Relaxed crystal structures

Co2Si (P-62m), relaxed in r2SCAN:
{"group": "P-62m", "cell": {"a": 5.774, "c": 3.447}, "sites": [["Co", "3f", 0.2511, 0, 0], ["Co", "3g", 0.5915, 0, 0.5], ["Si", "2c", "1/3", "2/3", 0], ["Si", "1b", 0, 0, 0.5]]}
